Relaxed structures: Pnma LaFeO3(110) on P42/mnm TiO2(101)

1 cell of LaFeO3(110) on 2 of TiO2(101), with [001] along [10-1]; the film is strained by −1.4% and −4.3% in the plane and +1.9% along its normal. The learned potential PET-MAD placed the film on the substrate, for up to three pairs of terminations. DFT then relaxed up to 6 Å on each side of the interface, with the rest of the substrate held and the rest of the film rigid, and the same atoms of each slab alone.

The interface (16 Fe, 16 La, 112 O and 32 Ti atoms), relaxed in r2SCAN+rVV10:
176
Lattice="0 5.4581 0 -9.175 0 0 0 0 51.2" pbc="T T F"
O -8.214 1.795 6.628
O -3.626 1.795 6.628
O -7.845 4.523 6.629
O -3.257 4.523 6.629
Ti -8.947 0.342 7.433
Ti -4.359 0.342 7.433
Ti -7.109 3.07 7.433
Ti -2.522 3.07 7.433
O -5.978 1.435 8.073
O -1.391 1.435 8.073
O -5.492 4.165 8.074
O -0.904 4.165 8.074
O -8.252 0.213 9.106
O -3.664 0.213 9.106
O -7.805 2.943 9.106
O -3.218 2.943 9.106
Ti -6.774 1.361 9.786
Ti -2.187 1.361 9.786
Ti -4.694 4.089 9.784
Ti -0.107 4.089 9.784
O -5.501 2.569 10.575
O -0.913 2.569 10.575
O -5.969 5.298 10.575
O -1.381 5.298 10.575
O -7.771 1.347 11.543
O -3.183 1.347 11.543
O -8.284 4.076 11.545
O -3.697 4.076 11.545
Ti -4.588 2.554 12.311
Ti 0 2.554 12.311
Ti -6.881 5.283 12.311
Ti -2.294 5.283 12.311
O -5.485 0.998 13.068
O -0.898 0.998 13.068
O -5.983 3.727 13.068
O -1.396 3.727 13.068
O -8.277 2.507 14.041
O -3.689 2.507 14.041
O -7.779 5.237 14.041
O -3.192 5.237 14.041
Ti -4.588 0.952 14.797
Ti 0 0.952 14.797
Ti -6.881 3.681 14.797
Ti -2.294 3.681 14.797
O -5.983 2.125 15.553
O -1.396 2.125 15.553
O -5.485 4.854 15.553
O -0.898 4.854 15.553
O -8.277 0.905 16.526
O -3.689 0.905 16.526
O -7.779 3.634 16.526
O -3.192 3.634 16.526
Ti -6.881 2.078 17.283
Ti -2.294 2.078 17.283
Ti -4.588 4.807 17.283
Ti 0 4.807 17.283
O -5.983 0.522 18.039
O -1.396 0.522 18.039
O -5.485 3.251 18.039
O -0.898 3.251 18.039
O -7.779 2.032 19.012
O -3.192 2.032 19.012
O -8.277 4.761 19.012
O -3.689 4.761 19.012
Ti -6.881 0.476 19.768
Ti -2.294 0.476 19.768
Ti -4.588 3.205 19.768
Ti 0 3.205 19.768
O -5.496 1.629 20.517
O -0.864 1.629 20.5
O -6.012 4.359 20.52
O -1.41 4.361 20.459
O -7.743 0.43 21.541
O -3.193 0.452 21.46
O -3.785 3.21 21.473
O -8.317 3.169 21.591
Ti -2.307 4.239 22.102
Ti -4.657 1.451 22.229
Ti -6.858 4.33 22.202
Ti -0.087 1.624 22.388
O -1.644 2.643 22.81
O -0.847 5.371 22.907
O -5.473 0.058 23.04
O -5.976 2.744 23.026
O -3.132 4.604 23.867
O -3.739 1.679 24.022
O -7.526 4.277 24.118
O -8.569 1.443 24.202
Ti -9.091 5.053 24.541
Ti -2.726 3.088 24.702
O -0.903 3.511 24.84
Ti -6.331 2.909 24.869
Ti -4.392 0.202 25.083
O -4.91 3.853 25.43
O -5.862 1.243 25.727
O -3.171 0.403 26.411
O -0.17 5.284 26.444
La -0.256 2.124 26.586
O -2.559 3.053 26.583
O -7.33 3.218 26.561
Fe -1.938 4.737 27.49
Fe -6.371 1.896 27.624
O -5.508 0.448 28.396
O -7.957 1.536 28.592
La -3.443 1.945 28.552
O -0.719 3.521 28.596
O -1.39 0.786 28.694
La -7.789 4.629 28.669
O -5.727 3.133 28.938
O -3.211 4.321 28.89
Fe -0.29 1.985 29.819
Fe -4.847 4.72 29.79
O -3.97 0.804 30.656
O -8.371 3.252 30.826
La -1.847 4.736 30.858
O -6.41 5.061 30.91
O -8.941 0.542 31.045
O -1.754 2.358 31.041
La -6.311 1.974 31.1
O -4.249 3.512 31.322
Fe -3.33 1.964 32.129
Fe -7.911 4.678 32.101
O -2.47 0.386 32.94
O -4.914 1.578 33.198
La -0.318 1.912 33.16
O -6.902 3.398 33.205
O -0.27 4.313 33.306
O -7.402 0.643 33.381
La -4.785 4.638 33.396
O -2.692 3.107 33.645
Fe -6.375 1.942 34.434
Fe -1.789 4.67 34.433
O -0.883 0.777 35.221
O -5.347 3.239 35.486
La -7.97 4.705 35.471
O -3.307 5.028 35.562
O -5.848 0.483 35.659
La -3.256 1.972 35.708
O -7.837 2.305 35.67
O -1.106 3.497 35.926
Fe -0.254 1.943 36.739
Fe -4.843 4.671 36.737
O -8.576 0.386 37.548
O -1.845 1.578 37.806
La -6.424 1.912 37.768
O -3.833 3.398 37.813
O -6.376 4.313 37.914
O -4.333 0.643 37.989
La -1.716 4.638 38.004
O -8.797 3.107 38.253
Fe -3.306 1.942 39.042
Fe -7.895 4.67 39.041
O -6.991 0.755 39.859
O -2.242 3.224 40.016
La -4.888 4.696 40.006
O -2.799 0.47 40.237
O -0.239 5.025 40.151
La -0.196 1.965 40.285
O -4.774 2.311 40.304
O -7.189 3.481 40.454
Fe -1.774 4.614 41.277
Fe -6.364 1.987 41.364
O -5.495 0.429 42.13
O -7.981 1.64 42.339
O -0.687 3.429 42.399
O -3.281 4.136 42.395
O -1.372 0.641 42.45
La -3.406 1.795 42.506
La -7.849 4.678 42.494
O -5.834 3.221 42.989
Fe -4.802 4.658 43.378
Fe -0.255 1.702 43.587
O -8.852 0.089 44.46
O -3.888 0.218 44.526
La -1.751 4.619 44.575
O -1.61 2.337 44.663

The strained slab of Pnma LaFeO3(110) alone (16 Fe, 16 La and 48 O atoms), relaxed in r2SCAN+rVV10:
80
Lattice="0 5.4581 0 -9.175 0 0 0 0 32" pbc="T T F"
O -0.326 5.093 6.931
La -0.277 1.912 6.952
O -7.367 2.987 7.035
O -2.355 2.851 7.082
Fe -1.774 4.478 7.943
Fe -6.405 1.922 8.13
O -5.395 0.465 8.583
La -3.382 1.981 9.048
La -7.806 4.541 9.006
O -1.387 0.729 9.127
O -7.941 1.426 9.108
O -0.677 3.402 9.088
O -3.217 4.356 9.25
O -5.739 3.138 9.411
Fe -4.864 4.758 10.158
Fe -0.275 1.904 10.269
O -4.02 0.802 11.088
O -6.455 5.093 11.239
O -8.387 3.219 11.29
La -1.87 4.722 11.289
O -1.791 2.346 11.434
O -9.001 0.53 11.545
La -6.322 1.988 11.554
O -4.244 3.539 11.722
Fe -7.911 4.684 12.502
Fe -3.331 1.974 12.552
O -2.463 0.402 13.353
O -4.907 1.595 13.611
La -0.311 1.928 13.573
O -6.895 3.415 13.618
O -0.263 4.329 13.719
O -7.395 0.66 13.794
La -4.778 4.654 13.809
O -2.684 3.123 14.058
Fe -6.367 1.958 14.847
Fe -1.782 4.687 14.846
O -0.876 0.794 15.634
O -5.34 3.256 15.899
La -7.962 4.722 15.884
O -3.3 5.045 15.975
O -5.841 0.5 16.072
La -3.249 1.988 16.121
O -7.83 2.322 16.084
O -1.099 3.514 16.339
Fe -0.246 1.959 17.152
Fe -4.835 4.688 17.151
O -8.569 0.402 17.961
O -1.838 1.595 18.219
La -6.417 1.928 18.181
O -3.826 3.415 18.226
O -6.369 4.329 18.327
O -4.326 0.66 18.402
La -1.709 4.654 18.417
O -8.79 3.123 18.666
Fe -3.298 1.958 19.455
Fe -7.888 4.687 19.454
O -6.984 0.772 20.273
O -2.235 3.241 20.429
La -4.881 4.713 20.419
O -2.792 0.487 20.65
O -0.231 5.042 20.564
La -0.189 1.982 20.698
O -4.766 2.327 20.717
O -7.181 3.498 20.867
Fe -1.767 4.631 21.69
Fe -6.357 2.004 21.777
O -5.488 0.446 22.543
O -7.974 1.657 22.752
O -0.68 3.446 22.812
O -3.274 4.152 22.808
O -1.365 0.658 22.863
La -3.399 1.811 22.919
La -7.842 4.694 22.907
O -5.827 3.238 23.402
Fe -4.795 4.675 23.791
Fe -0.248 1.719 24
O -8.845 0.106 24.873
O -3.881 0.235 24.939
La -1.744 4.635 24.988
O -1.603 2.353 25.076

The interface (16 Fe, 16 La, 112 O and 32 Ti atoms), relaxed in r2SCAN+rVV10:
176
Lattice="0 5.4581 0 -9.175 0 0 0 0 51.84" pbc="T T F"
O -8.214 1.795 6.775
O -3.626 1.795 6.775
O -7.845 4.523 6.776
O -3.257 4.523 6.776
Ti -8.947 0.342 7.58
Ti -4.359 0.342 7.58
Ti -7.109 3.07 7.58
Ti -2.522 3.07 7.58
O -5.978 1.435 8.219
O -1.391 1.435 8.219
O -5.492 4.165 8.221
O -0.904 4.165 8.221
O -8.252 0.213 9.252
O -3.664 0.213 9.252
O -7.805 2.943 9.253
O -3.218 2.943 9.253
Ti -6.774 1.361 9.932
Ti -2.187 1.361 9.932
Ti -4.694 4.089 9.93
Ti -0.107 4.089 9.93
O -5.501 2.569 10.721
O -0.913 2.569 10.721
O -5.969 5.298 10.721
O -1.381 5.298 10.721
O -7.771 1.347 11.69
O -3.183 1.347 11.69
O -8.284 4.076 11.691
O -3.697 4.076 11.691
Ti -4.588 2.554 12.458
Ti 0 2.554 12.458
Ti -6.881 5.283 12.458
Ti -2.294 5.283 12.458
O -5.485 0.998 13.214
O -0.898 0.998 13.214
O -5.983 3.727 13.214
O -1.396 3.727 13.214
O -8.277 2.507 14.187
O -3.689 2.507 14.187
O -7.779 5.237 14.187
O -3.192 5.237 14.187
Ti -4.588 0.952 14.944
Ti 0 0.952 14.944
Ti -6.881 3.681 14.944
Ti -2.294 3.681 14.944
O -5.983 2.125 15.7
O -1.396 2.125 15.7
O -5.485 4.854 15.7
O -0.898 4.854 15.7
O -8.277 0.905 16.673
O -3.689 0.905 16.673
O -7.779 3.634 16.673
O -3.192 3.634 16.673
Ti -6.881 2.078 17.429
Ti -2.294 2.078 17.429
Ti -4.588 4.807 17.429
Ti 0 4.807 17.429
O -5.983 0.522 18.186
O -1.396 0.522 18.186
O -5.485 3.251 18.186
O -0.898 3.251 18.186
O -7.779 2.032 19.159
O -3.192 2.032 19.159
O -8.277 4.761 19.159
O -3.689 4.761 19.159
Ti -6.881 0.476 19.915
Ti -2.294 0.476 19.915
Ti -4.588 3.205 19.915
Ti 0 3.205 19.915
O -5.466 1.629 20.635
O -1.422 4.367 20.615
O -0.88 1.644 20.712
O -5.983 4.358 20.663
O -8.278 3.186 21.62
O -3.185 0.441 21.651
O -7.703 0.478 21.659
O -3.69 3.142 21.66
Ti -4.696 1.449 22.367
Ti -9.136 1.662 22.367
Ti -6.812 4.328 22.426
Ti -2.347 4.299 22.373
O -0.775 5.452 22.927
O -6.007 2.711 23.084
O -1.321 2.836 23.187
O -5.496 5.438 23.16
O -3.908 1.576 24.17
O -7.741 4.123 24.173
O -3.019 4.41 24.15
O -8.199 1.399 24.334
Ti -9.134 5.319 24.597
Ti -2.521 2.561 24.738
Ti -6.525 2.709 24.967
O -1.449 1.155 25.067
Ti -4.369 5.411 25.281
O -5.193 3.797 25.524
O -5.866 1.102 25.884
O -0.2 4.865 26.44
O -2.42 2.998 26.57
O -3.355 0.238 26.746
O -7.379 3.029 26.682
La -0.246 1.934 26.836
Fe -1.948 4.588 27.578
Fe -6.262 1.746 27.692
O -7.852 1.359 28.735
O -0.722 3.326 28.715
La -7.773 4.447 28.703
O -5.398 0.476 28.771
O -1.239 0.586 28.794
La -3.305 1.805 28.841
O -5.699 3.103 28.909
O -3.117 4.148 29.05
Fe -4.768 4.514 29.905
Fe -0.203 1.822 29.992
O -8.338 3.244 30.771
O -3.766 0.386 30.983
La -6.307 1.763 31.037
O -1.735 2.162 31.069
La -1.691 4.538 31.081
O -6.274 4.863 31.16
O -8.778 0.513 31.331
O -4.295 3.09 31.258
Fe -3.237 1.761 32.26
Fe -7.849 4.458 32.256
O -6.98 2.905 33.066
O -2.237 0.46 33.332
O -0.249 4.098 33.325
La -4.828 4.431 33.287
O -4.78 1.374 33.432
La -0.12 1.699 33.522
O -2.737 3.163 33.508
O -7.201 0.168 33.771
Fe -6.299 1.732 34.56
Fe -1.709 4.461 34.561
O -5.393 3.297 35.348
O -0.681 0.301 35.612
La -3.304 1.767 35.598
O -7.817 2.09 35.689
O -1.183 3.003 35.785
La -7.766 4.491 35.834
O -3.172 4.825 35.797
O -5.616 0.559 36.053
Fe -0.177 1.732 36.864
Fe -4.763 4.462 36.865
O -3.911 2.905 37.674
O -8.343 0.46 37.94
O -6.355 4.098 37.933
La -1.759 4.431 37.895
O -1.711 1.374 38.041
La -6.226 1.699 38.13
O -8.843 3.163 38.116
O -4.132 0.168 38.379
Fe -3.23 1.732 39.168
Fe -7.815 4.461 39.169
O -2.418 3.326 39.926
O -6.814 0.345 40.166
La -0.171 1.733 40.151
O -4.763 2.05 40.343
O -0.149 4.806 40.311
O -7.223 3.07 40.414
La -4.762 4.45 40.361
O -2.547 0.565 40.625
Fe -1.702 4.458 41.379
Fe -6.328 1.711 41.556
O -0.903 2.87 42.077
O -5.328 0.331 42.486
O -7.934 1.338 42.514
La -7.907 4.404 42.514
La -3.227 1.659 42.628
O -3.2 4.09 42.575
O -5.738 3.103 42.775
O -1.02 0.12 42.955
Fe -0.25 1.899 43.581
Fe -4.792 4.406 43.615
O -8.743 3.457 44.427
O -1.907 1.994 44.576
La -1.791 4.343 44.829
O -4.015 4.69 45.161

The strained slab of Pnma LaFeO3(110) alone (16 Fe, 16 La and 48 O atoms), relaxed in r2SCAN+rVV10:
80
Lattice="0 5.4581 0 -9.175 0 0 0 0 32" pbc="T T F"
La -0.166 1.674 6.707
O -7.213 2.501 6.793
O -9.126 4.866 7.003
O -2.332 0.773 7.214
Fe -1.631 4.662 8.03
Fe -6.253 1.664 8.059
O -0.793 2.848 8.601
O -5.283 0.263 8.717
La -7.764 4.317 8.857
O -7.751 1.268 9.163
La -3.129 1.725 9.165
O -5.633 2.972 9.249
O -3.062 4.084 9.169
O -0.957 0.156 9.531
Fe -4.714 4.484 10.092
Fe -0.12 1.74 10.258
O -8.45 3.353 10.96
O -3.788 0.412 11.197
O -1.701 2.129 11.315
La -6.275 1.751 11.356
O -6.237 4.841 11.381
O -4.21 3.147 11.546
La -1.679 4.496 11.501
O -8.649 0.647 11.773
Fe -3.214 1.768 12.52
Fe -7.811 4.484 12.496
O -6.952 2.917 13.344
O -2.209 0.472 13.61
O -0.221 4.11 13.602
La -4.8 4.444 13.565
O -4.752 1.386 13.71
La -0.092 1.712 13.8
O -2.709 3.175 13.785
O -7.173 0.18 14.049
Fe -6.271 1.744 14.837
Fe -1.681 4.474 14.838
O -5.365 3.309 15.626
O -0.653 0.313 15.89
La -3.276 1.779 15.876
O -7.789 2.102 15.966
O -1.155 3.015 16.063
La -7.738 4.503 16.112
O -3.144 4.837 16.075
O -5.588 0.571 16.33
Fe -0.149 1.745 17.142
Fe -4.735 4.474 17.143
O -3.883 2.917 17.952
O -8.315 0.472 18.218
O -6.327 4.11 18.21
La -1.731 4.444 18.173
O -1.683 1.386 18.318
La -6.198 1.712 18.408
O -8.815 3.175 18.393
O -4.104 0.18 18.657
Fe -3.202 1.744 19.445
Fe -7.787 4.474 19.446
O -2.39 3.339 20.203
O -6.786 0.357 20.443
La -0.143 1.745 20.428
O -4.735 2.062 20.621
La -4.734 4.463 20.638
O -0.121 4.819 20.588
O -7.195 3.083 20.691
O -2.519 0.577 20.903
Fe -1.674 4.47 21.657
Fe -6.3 1.723 21.834
O -0.875 2.882 22.354
O -5.3 0.344 22.763
O -7.906 1.35 22.792
La -7.879 4.416 22.791
La -3.199 1.671 22.905
O -3.172 4.102 22.852
O -5.71 3.116 23.052
O -0.992 0.132 23.233
Fe -0.222 1.911 23.859
Fe -4.764 4.418 23.893
O -8.715 3.469 24.705
O -1.879 2.006 24.853
La -1.763 4.355 25.107
O -3.987 4.702 25.438

The interface (16 Fe, 16 La, 112 O and 32 Ti atoms), relaxed in r2SCAN+rVV10:
176
Lattice="0 5.4581 0 -9.175 0 0 0 0 51.2" pbc="T T F"
O -8.214 1.795 6.661
O -3.626 1.795 6.661
O -7.845 4.523 6.662
O -3.257 4.523 6.662
Ti -8.947 0.342 7.466
Ti -4.359 0.342 7.466
Ti -7.109 3.07 7.466
Ti -2.522 3.07 7.466
O -5.978 1.435 8.106
O -1.391 1.435 8.106
O -5.492 4.165 8.107
O -0.904 4.165 8.107
O -8.252 0.213 9.139
O -3.664 0.213 9.139
O -7.805 2.943 9.139
O -3.218 2.943 9.139
Ti -6.774 1.361 9.819
Ti -2.187 1.361 9.819
Ti -4.694 4.089 9.817
Ti -0.107 4.089 9.817
O -5.501 2.569 10.608
O -0.913 2.569 10.608
O -5.969 5.298 10.608
O -1.381 5.298 10.608
O -7.771 1.347 11.576
O -3.183 1.347 11.576
O -8.284 4.076 11.578
O -3.697 4.076 11.578
Ti -4.588 2.554 12.344
Ti 0 2.554 12.344
Ti -6.881 5.283 12.344
Ti -2.294 5.283 12.344
O -5.485 0.998 13.101
O -0.898 0.998 13.101
O -5.983 3.727 13.101
O -1.396 3.727 13.101
O -8.277 2.507 14.074
O -3.689 2.507 14.074
O -7.779 5.237 14.074
O -3.192 5.237 14.074
Ti -4.588 0.952 14.83
Ti 0 0.952 14.83
Ti -6.881 3.681 14.83
Ti -2.294 3.681 14.83
O -5.983 2.125 15.586
O -1.396 2.125 15.586
O -5.485 4.854 15.586
O -0.898 4.854 15.586
O -8.277 0.905 16.559
O -3.689 0.905 16.559
O -7.779 3.634 16.559
O -3.192 3.634 16.559
Ti -6.881 2.078 17.316
Ti -2.294 2.078 17.316
Ti -4.588 4.807 17.316
Ti 0 4.807 17.316
O -5.983 0.522 18.072
O -1.396 0.522 18.072
O -5.485 3.251 18.072
O -0.898 3.251 18.072
O -7.779 2.032 19.045
O -3.192 2.032 19.045
O -8.277 4.761 19.045
O -3.689 4.761 19.045
Ti -6.881 0.476 19.801
Ti -2.294 0.476 19.801
Ti -4.588 3.205 19.801
Ti 0 3.205 19.801
O -0.883 1.632 20.517
O -6.007 4.368 20.499
O -5.465 1.643 20.599
O -1.394 4.361 20.555
O -7.778 0.438 21.532
O -8.281 3.139 21.544
O -3.689 3.188 21.508
O -3.112 0.479 21.551
Ti -0.117 1.455 22.25
Ti -4.546 1.658 22.253
Ti -6.936 4.304 22.256
Ti -2.226 4.322 22.319
O -5.361 5.455 22.818
O -1.424 2.708 22.98
O -5.908 2.836 23.064
O -0.905 5.434 23.06
O -8.484 1.576 24.033
O -7.61 4.407 24.022
O -3.158 4.13 24.066
O -3.614 1.409 24.241
Ti -4.554 5.323 24.495
Ti -7.106 2.562 24.605
Ti -1.953 2.711 24.875
O -6.029 1.166 24.958
Ti -8.997 5.409 25.123
O -0.6 3.787 25.4
O -1.281 1.114 25.758
O -4.823 4.839 26.318
O -7.01 3 26.443
O -7.951 0.228 26.576
O -2.771 3.04 26.612
La -4.835 1.972 26.72
Fe -6.549 4.599 27.434
Fe -1.752 1.684 27.611
O -0.931 0.268 28.485
La -8.014 1.768 28.538
O -5.939 0.619 28.632
O -3.348 1.31 28.591
O -5.299 3.341 28.681
La -3.162 4.414 28.735
O -1.107 2.934 28.935
O -7.769 4.106 28.877
Fe -0.21 4.508 29.803
Fe -4.835 1.765 29.856
O -8.478 0.595 30.642
La -6.4 4.505 30.846
O -3.706 2.998 30.851
O -4.306 0.278 31.024
O -1.75 4.827 30.966
La -1.652 1.741 31.102
O -6.27 2.126 31.088
O -8.771 3.284 31.328
Fe -3.273 4.439 32.128
Fe -7.862 1.728 32.151
O -7.006 0.147 32.956
O -0.275 1.34 33.215
La -4.854 1.674 33.177
O -2.263 3.16 33.222
O -4.807 4.075 33.322
O -2.763 0.405 33.398
La -0.146 4.4 33.412
O -7.228 2.868 33.661
Fe -6.325 4.433 34.45
Fe -1.736 1.704 34.451
O -5.419 0.539 35.238
O -0.708 3.001 35.502
La -3.331 4.467 35.488
O -7.843 4.79 35.578
O -1.21 0.245 35.675
La -7.793 1.734 35.724
O -3.198 2.067 35.687
O -5.642 3.259 35.943
Fe -4.79 1.704 36.755
Fe -0.204 4.433 36.754
O -3.937 0.147 37.564
O -6.381 1.34 37.822
La -1.785 1.674 37.785
O -8.369 3.16 37.83
O -1.738 4.075 37.93
O -8.869 0.405 38.006
La -6.252 4.4 38.02
O -4.159 2.868 38.269
Fe -7.842 1.704 39.059
Fe -3.256 4.433 39.058
O -2.372 0.508 39.886
O -6.855 3.092 39.934
La -0.236 4.429 40.033
La -4.744 1.69 40.219
O -4.785 4.772 40.162
O -0.167 2.049 40.275
O -7.27 0.346 40.392
O -2.571 3.221 40.5
Fe -6.321 4.375 41.296
Fe -1.72 1.721 41.426
O -0.859 0.119 42.139
O -5.371 2.938 42.086
O -3.334 1.328 42.478
O -7.778 3.899 42.471
La -3.281 4.414 42.477
La -7.883 1.511 42.598
O -5.679 0.14 42.76
O -1.097 2.854 42.94
Fe -0.199 4.348 43.39
Fe -4.782 1.942 43.567
O -4.131 3.541 44.415
O -6.416 1.972 44.527
La -6.364 4.359 44.642
O -8.518 5.285 44.641

The strained slab of Pnma LaFeO3(110) alone (16 Fe, 16 La and 48 O atoms), relaxed in r2SCAN+rVV10:
80
Lattice="0 5.4581 0 -9.175 0 0 0 0 32" pbc="T T F"
O -5.375 4.313 6.67
La -4.997 2.133 6.835
O -7.026 1.075 7.402
O -2.825 2.739 7.354
Fe -6.474 4.828 8.047
Fe -1.764 1.671 8.384
O -0.779 0.196 8.775
O -5.343 2.877 9.032
O -7.72 4.2 9.345
La -3.272 4.282 9.324
La -7.821 1.847 9.388
O -5.485 0.121 9.491
O -3.086 1.211 9.611
O -0.997 2.894 9.598
Fe -0.225 4.57 10.289
Fe -4.761 1.649 10.428
O -8.555 0.569 11.284
O -3.84 3.105 11.427
La -6.358 4.465 11.541
O -1.789 4.812 11.457
O -6.335 2.062 11.569
La -1.685 1.758 11.734
O -4.323 0.375 11.873
O -8.721 3.309 11.91
Fe -3.247 4.47 12.733
Fe -7.86 1.736 12.766
O -6.982 0.158 13.57
O -0.251 1.35 13.828
La -4.83 1.684 13.791
O -2.24 3.171 13.836
O -4.783 4.085 13.936
O -2.74 0.416 14.011
La -0.122 4.41 14.026
O -7.204 2.879 14.275
Fe -1.712 1.714 15.065
Fe -6.301 4.443 15.063
O -5.395 0.55 15.852
O -0.684 3.012 16.116
La -3.307 4.478 16.102
O -7.819 4.801 16.192
O -1.186 0.256 16.289
La -7.769 1.744 16.338
O -3.174 2.078 16.301
O -5.618 3.27 16.556
Fe -4.766 1.715 17.369
Fe -0.18 4.443 17.368
O -3.913 0.158 18.178
O -6.357 1.35 18.436
La -1.762 1.684 18.399
O -8.345 3.171 18.444
O -1.714 4.085 18.544
O -8.845 0.416 18.619
La -6.228 4.41 18.634
O -4.135 2.879 18.883
Fe -7.818 1.714 19.673
Fe -3.232 4.443 19.672
O -2.348 0.518 20.5
O -6.831 3.103 20.547
La -0.212 4.44 20.647
La -4.72 1.7 20.833
O -4.761 4.783 20.776
O -0.143 2.059 20.889
O -7.246 0.356 21.006
O -2.547 3.231 21.114
Fe -6.297 4.386 21.91
Fe -1.696 1.731 22.04
O -5.348 2.948 22.7
O -0.836 0.129 22.753
O -3.31 1.338 23.092
O -7.755 3.909 23.085
La -3.257 4.425 23.091
La -7.859 1.521 23.212
O -5.655 0.151 23.374
O -1.073 2.864 23.554
Fe -0.175 4.358 24.003
Fe -4.759 1.952 24.18
O -4.107 3.551 25.029
O -6.392 1.982 25.141
La -6.34 4.37 25.255
O -8.494 5.295 25.255
